Relaxed structures: Ca(001) on MoC(10−10) (tungsten carbide structure)

The metal film is strained to fit the substrate, and the learned potential PET-MAD placed it. DFT then relaxed the substrate's upper half and the film's two nearest planes, with the rest of the film rigid.

The interface (52 C, 28 Ca and 52 Mo atoms), relaxed in r2SCAN+rVV10:
132
Lattice="-2.906 -8.4446 0 11.6238 -2.8149 0 0 0 30.0438" pbc="T T F"
C -2.902 -8.444 5.5
C 0.004 -8.444 5.5
C 2.91 -8.444 5.5
C 5.816 -8.444 5.5
C 8.722 -8.444 5.5
C 0.004 -5.629 5.5
C 2.91 -5.629 5.5
C 5.816 -5.629 5.5
C 8.722 -5.629 5.5
C 0.004 -2.814 5.5
C 2.91 -2.814 5.5
C 5.816 -2.814 5.5
C 8.722 -2.814 5.5
Mo 4.364 -9.851 5.885
Mo 7.27 -9.851 5.885
Mo -1.448 -7.036 5.885
Mo 1.458 -7.036 5.885
Mo 4.364 -7.036 5.885
Mo 7.27 -7.036 5.885
Mo -1.448 -4.221 5.885
Mo 1.458 -4.221 5.885
Mo 4.364 -4.221 5.885
Mo 7.27 -4.221 5.885
Mo 10.175 -4.221 5.885
Mo 1.458 -1.406 5.885
Mo 4.364 -1.406 5.885
Mo 0 -8.445 8.004
Mo 2.906 -8.445 8.004
Mo 5.812 -8.445 8.004
Mo 8.718 -8.445 8.004
Mo 0 -5.63 8.004
Mo 2.906 -5.63 8.004
Mo 5.812 -5.63 8.004
Mo 8.718 -5.63 8.004
Mo 0 -2.815 8.004
Mo 2.906 -2.815 8.004
Mo 5.812 -2.815 8.004
Mo 8.718 -2.815 8.004
Mo 0 0 8.004
C 4.359 -9.852 8.832
C 7.265 -9.852 8.832
C -1.453 -7.037 8.832
C 1.453 -7.037 8.832
C 4.359 -7.037 8.832
C 7.265 -7.037 8.832
C -1.453 -4.222 8.832
C 1.453 -4.222 8.832
C 4.359 -4.222 8.832
C 7.265 -4.222 8.832
C 10.171 -4.222 8.832
C 1.453 -1.407 8.832
C 4.359 -1.408 8.832
Mo -1.451 -8.446 10.529
Mo 1.45 -8.443 10.527
Mo 4.353 -8.444 10.505
Mo 7.268 -8.446 10.502
Mo -1.45 -5.633 10.525
Mo 1.45 -5.63 10.53
Mo 4.359 -5.625 10.522
Mo 7.268 -5.627 10.524
Mo 10.169 -5.631 10.529
Mo 1.452 -2.816 10.528
Mo 4.36 -2.814 10.529
Mo 7.261 -2.819 10.525
Mo 10.168 -2.821 10.521
C 5.807 -9.864 11.325
C 8.715 -9.86 11.349
C 5.816 -7.026 11.326
C 8.718 -7.036 11.349
C -0.001 -7.039 11.387
C 2.907 -7.032 11.356
C -0.003 -4.224 11.362
C 2.906 -4.219 11.36
C 5.814 -4.218 11.376
C 8.715 -4.229 11.378
C -0.002 -1.414 11.36
C 2.908 -1.409 11.364
C 5.811 -1.41 11.352
Mo 5.814 -8.445 12.947
Mo 8.694 -8.459 13.009
Mo 2.93 -8.435 13.022
Mo 2.923 -5.636 13.038
Mo 5.827 -5.647 13.039
Mo -0.003 -2.816 13.05
Mo 2.906 -2.817 13.048
Mo 8.702 -2.8 13.042
Mo 11.603 -2.812 13.032
Mo 0.003 -8.445 13.072
Mo -0.01 -5.635 13.07
Mo 8.717 -5.643 13.065
Mo 5.814 -2.806 13.062
C 4.358 -9.819 13.734
C 7.225 -9.844 13.723
C 7.27 -7.073 13.732
C 4.401 -7.046 13.738
C 10.165 -7.05 13.721
C 1.444 -4.231 13.679
C 1.459 -1.405 13.686
C 4.365 -1.402 13.717
C 4.347 -4.238 13.752
C 10.182 -4.209 13.779
C -1.492 -7.055 13.872
C 1.481 -7.026 13.884
C 7.26 -4.225 13.901
Ca 5.727 -8.452 15.788
Ca 1.966 -8.776 15.887
Ca 9.511 -8.131 15.872
Ca 1.675 -5.073 15.913
Ca 5.446 -4.457 15.917
Ca 8.981 -4.028 15.917
Ca 1.085 -0.597 15.911
Ca 7.786 -10.248 18.94
Ca 3.687 -6.664 18.945
Ca 7.41 -6.273 18.933
Ca -0.483 -3.036 18.901
Ca 3.241 -2.626 18.896
Ca 6.972 -2.202 18.933
Ca -0.078 -7.052 18.965
Ca 1.998 -8.861 21.763
Ca 5.734 -8.459 21.763
Ca 9.47 -8.056 21.763
Ca 1.583 -4.839 21.763
Ca 5.319 -4.437 21.763
Ca 9.055 -4.035 21.763
Ca 1.168 -0.818 21.763
Ca 7.81 -10.268 24.537
Ca -0.078 -7.051 24.537
Ca 3.659 -6.649 24.537
Ca 7.395 -6.247 24.537
Ca -0.493 -3.03 24.537
Ca 3.243 -2.628 24.537
Ca 6.98 -2.226 24.537

The strained film alone (28 Ca atoms), relaxed in r2SCAN+rVV10:
28
Lattice="-2.906 -8.4446 0 11.6238 -2.8149 0 0 0 30.0438" pbc="T T F"
Ca 1.99 -8.818 16.249
Ca 5.734 -8.456 16.231
Ca 9.482 -8.098 16.249
Ca 1.594 -4.874 16.243
Ca 5.336 -4.421 16.246
Ca 9.038 -4.048 16.246
Ca 1.158 -0.792 16.242
Ca 7.798 -10.273 18.969
Ca -0.078 -7.052 18.986
Ca 3.671 -6.643 18.971
Ca 7.401 -6.26 18.962
Ca -0.491 -3.039 18.959
Ca 3.242 -2.621 18.958
Ca 6.974 -2.212 18.963
Ca 1.998 -8.861 21.763
Ca 5.734 -8.459 21.763
Ca 9.47 -8.056 21.763
Ca 1.583 -4.839 21.763
Ca 5.319 -4.437 21.763
Ca 9.055 -4.035 21.763
Ca 1.168 -0.818 21.763
Ca 7.81 -10.268 24.537
Ca -0.078 -7.051 24.537
Ca 3.659 -6.649 24.537
Ca 7.395 -6.247 24.537
Ca -0.493 -3.03 24.537
Ca 3.243 -2.628 24.537
Ca 6.98 -2.226 24.537

The substrate's slab alone (52 C and 52 Mo atoms), relaxed in r2SCAN+rVV10:
104
Lattice="-2.906 -8.4446 0 11.6238 -2.8149 0 0 0 30.0438" pbc="T T F"
C -2.902 -8.444 5.5
C 0.004 -8.444 5.5
C 2.91 -8.444 5.5
C 5.816 -8.444 5.5
C 8.722 -8.444 5.5
C 0.004 -5.629 5.5
C 2.91 -5.629 5.5
C 5.816 -5.629 5.5
C 8.722 -5.629 5.5
C 0.004 -2.814 5.5
C 2.91 -2.814 5.5
C 5.816 -2.814 5.5
C 8.722 -2.814 5.5
Mo 4.364 -9.851 5.885
Mo 7.27 -9.851 5.885
Mo -1.448 -7.036 5.885
Mo 1.458 -7.036 5.885
Mo 4.364 -7.036 5.885
Mo 7.27 -7.036 5.885
Mo -1.448 -4.221 5.885
Mo 1.458 -4.221 5.885
Mo 4.364 -4.221 5.885
Mo 7.27 -4.221 5.885
Mo 10.175 -4.221 5.885
Mo 1.458 -1.406 5.885
Mo 4.364 -1.406 5.885
Mo 0 -8.445 8.004
Mo 2.906 -8.445 8.004
Mo 5.812 -8.445 8.004
Mo 8.718 -8.445 8.004
Mo 0 -5.63 8.004
Mo 2.906 -5.63 8.004
Mo 5.812 -5.63 8.004
Mo 8.718 -5.63 8.004
Mo 0 -2.815 8.004
Mo 2.906 -2.815 8.004
Mo 5.812 -2.815 8.004
Mo 8.718 -2.815 8.004
Mo 0 0 8.004
C 4.359 -9.852 8.832
C 7.265 -9.852 8.832
C -1.453 -7.037 8.832
C 1.453 -7.037 8.832
C 4.359 -7.037 8.832
C 7.265 -7.037 8.832
C -1.453 -4.222 8.832
C 1.453 -4.222 8.832
C 4.359 -4.222 8.832
C 7.265 -4.222 8.832
C 10.171 -4.222 8.832
C 1.453 -1.407 8.832
C 4.359 -1.408 8.832
Mo -1.453 -8.445 10.523
Mo 1.453 -8.445 10.523
Mo 4.359 -8.445 10.523
Mo 7.265 -8.445 10.523
Mo -1.453 -5.63 10.523
Mo 1.453 -5.63 10.523
Mo 4.359 -5.63 10.523
Mo 7.265 -5.63 10.523
Mo 10.171 -5.63 10.523
Mo 1.453 -2.816 10.523
Mo 4.359 -2.816 10.523
Mo 7.265 -2.816 10.523
Mo 10.171 -2.816 10.523
C 5.812 -9.853 11.348
C 8.718 -9.853 11.348
C 0 -7.038 11.348
C 2.906 -7.038 11.348
C 5.812 -7.038 11.348
C 8.718 -7.038 11.348
C 0 -4.223 11.348
C 2.906 -4.223 11.348
C 5.812 -4.223 11.348
C 8.718 -4.223 11.348
C 0 -1.408 11.348
C 2.906 -1.408 11.348
C 5.812 -1.408 11.348
Mo 0 -8.446 13.061
Mo 2.906 -8.446 13.061
Mo 5.812 -8.446 13.061
Mo 8.718 -8.446 13.061
Mo 0 -5.631 13.061
Mo 2.906 -5.631 13.061
Mo 5.812 -5.631 13.061
Mo 8.718 -5.631 13.061
Mo 0 -2.816 13.061
Mo 2.906 -2.816 13.061
Mo 5.812 -2.816 13.061
Mo 8.718 -2.816 13.061
Mo 0 -0.001 13.061
C 4.359 -9.853 13.656
C 7.265 -9.853 13.656
C -1.453 -7.038 13.656
C 1.453 -7.038 13.656
C 4.359 -7.038 13.656
C 7.265 -7.038 13.656
C -1.453 -4.224 13.656
C 1.453 -4.224 13.656
C 4.359 -4.224 13.656
C 7.265 -4.224 13.656
C 10.171 -4.224 13.656
C 1.453 -1.409 13.656
C 4.359 -1.409 13.656

The strained film alone (28 Ca atoms), relaxed in r2SCAN+rVV10:
28
Lattice="-2.906 -8.4446 0 11.6238 -2.8149 0 0 0 30.0438" pbc="T T F"
Ca 1.996 -8.469 15.936
Ca 5.733 -8.067 15.936
Ca 9.469 -7.665 15.936
Ca 1.581 -4.448 15.936
Ca 5.318 -4.046 15.936
Ca 9.054 -3.644 15.936
Ca 1.166 -0.427 15.936
Ca 7.807 -9.874 18.667
Ca -0.081 -6.657 18.667
Ca 3.655 -6.255 18.667
Ca 7.391 -5.853 18.667
Ca -0.496 -2.636 18.667
Ca 3.24 -2.234 18.667
Ca 6.976 -1.831 18.667
Ca 1.997 -8.466 21.48
Ca 5.733 -8.064 21.48
Ca 9.47 -7.661 21.48
Ca 1.582 -4.444 21.48
Ca 5.318 -4.042 21.48
Ca 9.054 -3.64 21.48
Ca 1.167 -0.423 21.48
Ca 7.809 -9.873 24.254
Ca -0.079 -6.656 24.254
Ca 3.658 -6.254 24.254
Ca 7.394 -5.852 24.254
Ca -0.494 -2.635 24.254
Ca 3.243 -2.233 24.254
Ca 6.979 -1.831 24.254
